Relaxed point defects in Ho5Th3Ir2Al2 (F-43m)

Each is one defect in a periodic cell, named by the atoms that it adds and removes. Nearby atoms may have rearranged, and its site needn't be the most stable one. Unless it was free, the lattice is the bulk crystal's, which may come from another functional.

One Ho vacancy (Al8Ho19Ir8Th12), relaxed in r2SCAN:
47
Lattice="6.7553 0 6.7553 0 -6.7553 -6.7553 27.0211 0 0" pbc="T T T"
Ho 14.824 -5.442 -5.36
Al 17.877 -4.407 -4.403
Ho 23.641 -6.022 -3.444
Ho 10.137 -5.986 -3.317
Ho 7.524 -3.373 -3.317
Ho 12.814 -3.406 -3.341
Ho 26.199 -3.365 -3.348
Th 27.243 -6.533 -3.203
Al 2.449 -4.306 -2.353
Al 15.839 -4.427 -2.334
Al 4.442 -2.313 -2.23
Ho 5.359 -5.537 -1.473
Ir 21.727 -5.294 -1.536
Ir 25.462 -1.559 -1.482
Ir 8.273 -5.238 -1.386
Ho 18.916 -5.325 -1.341
Ho 14.941 -1.35 -1.341
Ho 10.261 -3.249 -0.777
Ho 23.575 -3.446 -0.726
Th 29.403 -6.744 -0.098
Th 27.032 -4.373 -0.098
Th 24.573 -6.735 -0.034
Th 20.286 -2.448 -0.034
Th 13.51 -4.168 0.072
Th 9.343 -0.001 0.072
Th 10.282 -6.466 0.272
Th 7.044 -3.228 0.272
Ho 30.418 -3.358 0.704
Ho 16.947 -3.319 0.773
Ho 25.558 -1.463 1.236
Ir 32.32 -5.298 1.441
Ir 28.478 -1.456 1.441
Ir 18.762 -5.232 1.481
Ir 15.034 -1.504 1.481
Ho 12.244 -1.266 1.477
Th 6.667 -0.088 2.163
Al 11.25 -4.285 2.429
Al 22.614 -2.389 2.352
Al 9.226 -2.26 2.429
Th 20.256 -0.01 2.585
Ho 27.755 -3.38 3.311
Ho 30.411 -0.823 3.407
Ho 16.86 -0.697 3.414
Al 24.706 -2.315 4.332
Th 13.479 -0.031 4.695
Ho 7.973 -1.396 5.282
Ir 18.859 -1.407 5.264

One Th vacancy (Al8Ho20Ir8Th11), relaxed in r2SCAN:
47
Lattice="6.7553 0 6.7553 0 -6.7553 -6.7553 27.0211 0 0" pbc="T T T"
Ho 14.846 -5.401 -5.375
Ir 11.99 -5.282 -5.268
Al 17.891 -4.389 -4.38
Ho 23.645 -6.003 -3.405
Ho 12.751 -3.397 -3.358
Ho 10.167 -6.019 -3.302
Ho 21.008 -3.415 -3.341
Th 27.067 -6.748 -2.558
Th 13.457 -6.748 -2.427
Al 2.395 -4.37 -2.385
Al 15.839 -4.398 -2.357
Al 17.891 -2.376 -2.366
Ir 8.116 -5.199 -1.557
Ir 21.784 -5.296 -1.459
Ir 11.99 -1.488 -1.473
Ho 5.372 -5.393 -1.362
Ho 14.846 -1.38 -1.354
Ho 18.921 -5.413 -1.342
Ho 23.645 -3.35 -0.752
Ho 10.167 -3.454 -0.736
Th 24.495 -6.733 -0.022
Th 29.51 -6.731 -0.024
Th 13.457 -4.328 -0.007
Th 27.067 -4.197 -0.007
Th 6.789 -2.486 0.021
Th 20.243 -2.513 0.005
Th 9.289 -0.022 0.022
Ho 30.467 -3.296 0.722
Ho 16.862 -3.385 0.751
Ho 8.17 -5.459 1.276
Ho 25.627 -1.335 1.335
Ho 12.172 -1.362 1.362
Ir 32.327 -5.249 1.475
Ir 14.998 -1.463 1.463
Ir 28.389 -1.56 1.56
Al 11.179 -4.35 2.396
Al 9.116 -2.381 2.381
Al 22.64 -2.368 2.368
Th 6.789 -0.021 2.486
Th 20.243 -0.005 2.513
Ho 14.238 -3.344 3.344
Ho 30.467 -0.722 3.296
Ho 33.085 -3.367 3.367
Ho 16.862 -0.751 3.385
Al 11.179 -2.396 4.35
Ir 32.327 -1.475 5.249
Ho 8.17 -1.276 5.459

One Ir vacancy (Al8Ho20Ir7Th12), relaxed in r2SCAN:
47
Lattice="6.7553 0 6.7553 0 -6.7553 -6.7553 27.0211 0 0" pbc="T T T"
Th 9.188 -6.69 -6.675
Ho 1.372 -5.383 -5.381
Ir 25.551 -5.271 -5.255
Al 17.879 -4.404 -4.397
Th 20.318 -6.704 -4.339
Th 6.774 -6.737 -4.185
Ho 23.65 -6.033 -3.37
Ho 20.988 -3.371 -3.37
Ho 26.29 -3.372 -3.366
Ho 10.17 -5.95 -3.339
Ho 7.561 -3.34 -3.339
Th 27.025 -6.752 -2.518
Th 13.523 -6.743 -2.536
Al 2.393 -4.362 -2.353
Al 15.863 -4.403 -2.393
Al 17.869 -2.397 -2.368
Ir 21.692 -5.329 -1.533
Ir 25.543 -1.478 -1.47
Ho 18.877 -5.435 -1.379
Ir 8.28 -5.23 -1.424
Ho 14.831 -1.388 -1.379
Ho 5.428 -5.382 -1.327
Ho 1.374 -1.327 -1.327
Ho 23.633 -3.388 -0.751
Ho 10.164 -3.346 -0.729
Th 29.557 -6.754 -0.006
Th 11.014 -6.73 0.02
Th 27.023 -4.22 -0.006
Th 6.78 -2.497 0.02
Th 20.262 -2.539 -0.018
Th 13.576 -4.323 0.08
Ho 30.409 -3.368 0.754
Ho 16.926 -3.34 0.767
Ho 21.594 -5.427 1.319
Ir 18.772 -5.298 1.447
Ir 14.967 -1.493 1.447
Ho 12.146 -1.365 1.362
Ho 25.668 -1.353 1.357
Ir 28.506 -1.471 1.5
Al 11.154 -4.363 2.39
Al 9.148 -2.356 2.39
Al 22.617 -2.387 2.358
Ho 19.537 -3.378 3.356
Ho 16.888 -0.729 3.356
Ho 30.404 -0.731 3.389
Al 11.165 -2.346 4.392
Th 24.482 -0.003 6.737

One Al vacancy (Al7Ho20Ir8Th12), relaxed in r2SCAN:
47
Lattice="6.7553 0 6.7553 0 -6.7553 -6.7553 27.0211 0 0" pbc="T T T"
Th 4.247 -6.742 -6.724
Th 9.296 -6.749 -6.717
Th 17.772 -6.726 -6.72
Ho 1.369 -5.386 -5.379
Ho 14.89 -5.376 -5.364
Ir 12.062 -5.251 -5.242
Al 4.388 -4.402 -4.398
Al 17.915 -4.361 -4.352
Th 6.778 -6.733 -4.207
Th 20.299 -6.722 -4.219
Ho 10.147 -5.882 -3.372
Ho 23.668 -6.007 -3.336
Ho 21.015 -3.353 -3.336
Ho 26.328 -3.362 -3.344
Th 13.568 -6.698 -2.469
Th 27.027 -6.75 -2.484
Al 2.376 -4.379 -2.368
Al 15.896 -4.37 -2.331
Al 17.912 -2.354 -2.343
Ir 8.251 -5.259 -1.459
Ir 21.771 -5.251 -1.45
Ir 12.043 -1.467 -1.42
Ho 5.423 -5.39 -1.339
Ho 18.937 -5.392 -1.317
Ho 14.873 -1.328 -1.317
Ho 10.15 -3.361 -0.683
Ho 23.672 -3.349 -0.717
Th 29.576 -6.705 0.021
Th 13.517 -4.215 0.038
Th 27.071 -4.2 0.021
Th 6.768 -2.508 0.031
Th 20.295 -2.494 0.036
Ho 16.92 -3.346 0.756
Ho 30.392 -3.384 0.883
Ho 12.183 -1.327 1.388
Ho 25.69 -1.331 1.372
Ir 32.312 -5.25 1.499
Ir 28.526 -1.464 1.499
Ir 15.015 -1.449 1.514
Al 9.109 -2.367 2.357
Al 22.66 -2.351 2.403
Ho 14.384 -3.363 3.383
Ho 19.543 -3.341 3.406
Ho 16.924 -0.723 3.406
Ho 30.415 -0.693 3.411
Ir 32.333 -1.444 5.29
Ho 8.12 -1.332 5.416
